Relaxed surfaces of YAsCa4S4 (Immm)

Miller indices refer to the conventional cell with roughly a = 4.0 Å, b = 20.2 Å, c = 5.7 Å. A slab's termination, or an adsorbate's site, needn't be the most stable one. Unless it was free, the lattice is the bulk crystal's, which may come from another functional.

A (150) slab (4 As, 16 Ca, 16 S and 4 Y atoms), relaxed in r2SCAN+rVV10:
40
Lattice="5.6869 0 0 -2.8434 14.2979 0 0 0 23.9628" pbc="T T F"
As 2.843 2.883 7.417
S 0 11.384 7.626
S 0 5.687 7.743
S 2.843 8.593 7.727
Ca 0 14.271 7.702
S 0 0.017 7.766
Y 0 2.893 7.766
Ca 2.843 5.748 7.764
Ca 0 8.571 7.806
Ca 2.843 11.411 7.773
S 0 2.832 10.492
Ca 2.843 2.883 10.486
Ca 2.843 8.565 10.55
Ca 0 11.415 10.516
Y 2.843 14.283 10.525
As 2.843 0.012 10.558
Ca 0 5.74 10.562
S 2.843 5.748 10.587
S 0 8.547 10.582
S 2.843 11.456 10.59
Ca 2.843 0.015 13.447
Ca 0 2.866 13.413
S 2.843 2.884 13.38
S 0 5.682 13.375
Ca 2.843 5.69 13.401
As 0 11.418 13.405
Y 2.843 11.445 13.438
S 2.843 14.273 13.373
Ca 0 8.548 13.477
S 2.843 8.598 13.47
Ca 0 0.019 16.189
S 0 2.837 16.235
Ca 2.843 2.859 16.157
Ca 0 5.682 16.199
S 2.843 5.743 16.219
Y 2.843 8.538 16.197
S 2.843 11.413 16.197
S 2.843 0.047 16.337
Ca 0 11.457 16.261
As 0 8.548 16.546

A (001) slab (4 As, 16 Ca, 16 S and 4 Y atoms), relaxed in r2SCAN+rVV10:
40
Lattice="4.0497 0 0 0 20.192 0 0 0 23.8303" pbc="T T F"
As 0 0 7.536
Ca 2.025 2.053 7.574
S 0 4.171 7.619
S 0 8.191 7.623
S 0 12.001 7.623
S 0 16.021 7.619
Ca 2.025 18.139 7.574
Ca 2.025 6.063 7.751
Ca 2.025 14.129 7.751
Y 2.025 10.096 7.923
Y 0 0 10.293
S 2.025 1.985 10.436
Ca 0 4.036 10.435
Ca 0 16.156 10.435
S 2.025 18.207 10.436
S 2.025 6.015 10.526
S 2.025 14.177 10.526
Ca 0 8.028 10.568
As 2.025 10.096 10.596
Ca 0 12.164 10.568
As 0 0 13.234
Ca 2.025 2.068 13.262
S 0 4.081 13.305
S 0 16.111 13.305
Ca 2.025 18.124 13.262
Ca 2.025 6.06 13.395
S 0 8.111 13.394
S 0 12.081 13.394
Ca 2.025 14.132 13.395
Y 2.025 10.096 13.538
Y 0 0 15.907
Ca 0 4.033 16.079
Ca 0 16.159 16.079
S 2.025 1.905 16.208
S 2.025 5.925 16.212
S 2.025 14.267 16.212
S 2.025 18.287 16.208
Ca 0 8.043 16.256
As 2.025 10.096 16.294
Ca 0 12.149 16.256

A (130) slab (3 As, 12 Ca, 12 S and 3 Y atoms), relaxed in r2SCAN+rVV10 with the first 10 atoms held:
30
Lattice="5.6869 0 0 -2.8434 11.7826 0 0 0 25.0341" pbc="T T F"
As 0 9.695 11.12
Y 2.843 9.695 11.12
Ca 0 6.891 11.796
S 2.843 6.957 11.836
S 0 4.096 12.477
Ca 2.843 4.139 12.504
Ca 0 1.38 13.206
S 2.843 1.423 13.233
S 2.843 10.344 13.874
Ca 0 10.411 13.914
As 0 11.706 7.357
Y 2.843 11.476 7.713
Ca 0 8.932 8.36
S 2.843 8.935 8.423
S 0 6.178 8.992
Ca 2.843 6.185 9.145
Ca 0 3.539 9.773
S 2.843 3.523 9.784
Ca 2.843 0.731 10.241
S 0 0.648 10.275
As 0 7.563 14.704
Y 2.843 7.556 14.78
Ca 0 4.741 15.171
S 2.843 4.844 15.259
Ca 2.843 2.109 15.878
S 0 2.091 15.955
Ca 2.843 11.167 16.561
S 0 11.257 16.708
S 2.843 8.517 17.343
Ca 0 8.633 17.305
